Relaxed structures: F-43m YPtSb(100) on Fm-3m KBr(100)

2 cells of YPtSb(100) on 2 of KBr(100), with [001] along [001]; the film is strained by −0.3% and −0.3% in the plane and +0.4% along its normal. The learned potential PET-MAD placed the film on the substrate, for up to three pairs of terminations. DFT then relaxed up to 6 Å on each side of the interface, with the rest of the substrate held and the rest of the film rigid, and the same atoms of each slab alone.

The interface (12 Br, 12 K, 14 Pt, 14 Sb and 14 Y atoms), relaxed in r2SCAN+rVV10:
66
Lattice="4.6282 4.6282 0 -4.6282 4.6282 0 0 0 53.76" pbc="T T F"
K -2.313 2.314 6.607
Br 0 4.626 6.591
K -2.313 6.942 6.607
Br 0 9.254 6.591
Br 2.309 2.313 9.872
K -4.617 4.636 9.861
K 0.012 4.636 9.861
Br 2.309 6.941 9.872
Br 0 0 13.142
K -2.314 2.314 13.142
K 2.314 2.314 13.142
Br 0 4.628 13.142
K 0 0 16.415
Br -2.314 2.314 16.415
Br 2.314 2.314 16.415
K 0 4.628 16.415
Br 0.008 4.613 19.661
Br 4.601 4.613 19.661
K -2.323 6.91 19.709
K 2.305 6.945 19.709
K -0.029 4.587 22.877
K 4.573 4.586 22.878
Br -2.355 2.355 23.063
Br -2.355 6.815 23.06
Pt 2.268 4.578 25.233
Y -2.361 2.424 26.276
Y -2.361 6.733 26.276
Sb -0.102 4.579 26.36
Sb 0.008 9.207 26.36
Pt -0.047 2.264 27.982
Pt -0.047 6.893 27.982
Y -0.039 4.579 29.615
Y 4.573 4.579 29.615
Sb -2.361 6.886 29.594
Sb 2.267 6.899 29.594
Pt -2.361 4.579 31.246
Pt 2.267 4.579 31.246
Sb -0.047 4.579 32.895
Y -2.361 6.893 32.895
Y 2.267 6.893 32.895
Sb -0.047 9.207 32.895
Pt -0.047 2.265 34.543
Pt -0.047 6.893 34.543
Y -0.047 4.579 36.192
Sb -2.361 6.893 36.192
Sb 2.267 6.893 36.192
Y -0.047 9.207 36.192
Pt -2.361 4.579 37.84
Pt 2.267 4.579 37.84
Sb -0.047 4.579 39.489
Y -2.361 6.893 39.489
Y 2.267 6.893 39.489
Sb -0.047 9.207 39.489
Pt -0.047 2.265 41.138
Pt -0.047 6.893 41.138
Y -0.043 4.581 42.764
Sb -2.358 6.893 42.766
Sb 2.269 6.893 42.766
Y -0.043 9.206 42.764
Pt -2.359 4.581 44.413
Pt 2.269 4.582 44.413
Y -2.245 6.895 46.039
Y 2.156 6.896 46.042
Sb -0.043 4.647 46.097
Sb -0.046 9.14 46.092
Pt -0.044 2.263 47.199

The strained slab of F-43m YPtSb(100) alone (14 Pt, 14 Sb and 14 Y atoms), relaxed in r2SCAN+rVV10:
42
Lattice="4.6282 4.6282 0 -4.6282 4.6282 0 0 0 35.84" pbc="T T F"
Pt 2.265 4.576 6.944
Sb -0.125 4.575 8.004
Sb 0.028 9.204 8.003
Y -2.362 2.392 8.069
Y -2.362 6.759 8.069
Pt -0.049 2.261 9.724
Pt -0.05 6.889 9.724
Y -0.042 4.575 11.329
Y 4.571 4.575 11.328
Sb -2.363 6.883 11.334
Sb 2.265 6.894 11.334
Pt -2.364 4.573 12.973
Pt 2.264 4.573 12.973
Sb -0.05 4.573 14.621
Y -2.364 6.887 14.621
Y 2.264 6.887 14.621
Sb -0.05 9.201 14.621
Pt -0.05 2.259 16.27
Pt -0.05 6.887 16.27
Y -0.05 4.573 17.918
Sb -2.364 6.887 17.918
Sb 2.264 6.887 17.918
Y -0.05 9.201 17.918
Pt -2.364 4.573 19.567
Pt 2.264 4.573 19.567
Sb -0.05 4.573 21.216
Y -2.364 6.887 21.216
Y 2.264 6.887 21.216
Sb -0.05 9.201 21.216
Pt -0.05 2.259 22.864
Pt -0.05 6.887 22.864
Y -0.046 4.575 24.491
Sb -2.36 6.888 24.493
Sb 2.266 6.888 24.492
Y -0.046 9.2 24.49
Pt -2.362 4.576 26.14
Pt 2.267 4.576 26.14
Sb -0.046 4.641 27.823
Y -2.248 6.889 27.765
Y 2.153 6.89 27.768
Sb -0.049 9.134 27.819
Pt -0.047 2.257 28.925
